Relaxed point defects in Ca3AsN (Pm-3m)

Each is one defect in a periodic cell, named by the atoms that it adds and removes. Nearby atoms may have rearranged, and its site needn't be the most stable one. Unless it was free, the lattice is the bulk crystal's, which may come from another functional.

One N vacancy (As12Ca36N11), relaxed in r2SCAN:
59
Lattice="4.7385 9.477 4.7385 -4.7385 -14.2154 -18.9539 -18.9539 -14.2154 -4.7385" pbc="T T T"
Ca -21.108 -23.582 -21.108
Ca -11.829 -16.821 -18.963
As -14.219 -18.933 -18.916
Ca -16.799 -19.065 -16.799
Ca -12.065 -14.205 -16.826
Ca -14.123 -16.806 -16.58
N -11.847 -16.586 -16.587
Ca -9.48 -12.088 -16.59
N -7.107 -11.845 -16.582
Ca -4.831 -11.624 -16.59
As -4.735 -9.498 -14.253
As -18.916 -18.933 -14.219
As -14.226 -14.244 -14.226
As -9.483 -14.215 -14.226
Ca -11.847 -12.118 -14.225
Ca -7.125 -11.61 -14.207
Ca -2.369 -6.836 -14.206
Ca -16.58 -16.806 -14.123
Ca -16.826 -14.205 -12.065
Ca -18.963 -16.821 -11.829
N -16.587 -16.586 -11.847
Ca -14.225 -12.118 -11.847
N -11.85 -11.862 -11.85
Ca -9.468 -11.627 -11.845
N -2.369 -7.108 -11.846
Ca -4.736 -6.865 -11.841
Ca -6.872 -9.482 -11.631
Ca -2.15 -4.749 -11.605
As -14.226 -14.215 -9.483
Ca -16.59 -12.088 -9.48
Ca -11.845 -11.627 -9.468
As -9.515 -9.464 -9.515
Ca -7.094 -6.861 -9.471
Ca -2.585 -4.734 -7.344
N -16.582 -11.845 -7.107
Ca -14.207 -11.61 -7.125
N -7.108 -7.108 -7.108
Ca -9.471 -6.861 -7.094
N -2.369 -2.369 -7.108
Ca -11.631 -9.482 -6.872
Ca -6.865 -4.751 -6.865
Ca -16.59 -11.624 -4.831
As -14.253 -9.498 -4.735
Ca -11.841 -6.865 -4.736
As -4.701 -4.752 -4.701
Ca -2.37 -2.588 -4.747
As 0.011 0 -4.732
Ca -7.344 -4.734 -2.585
Ca -2.612 0.012 -2.612
N -11.846 -7.108 -2.369
Ca -14.206 -6.836 -2.369
Ca -4.747 -2.588 -2.37
N -7.108 -2.369 -2.369
N -2.366 -2.354 -2.366
Ca -0.006 2.122 -2.383
Ca -11.605 -4.749 -2.15
As -4.732 0 0.011
As 0.011 0.028 0.011
Ca -2.383 2.122 -0.006
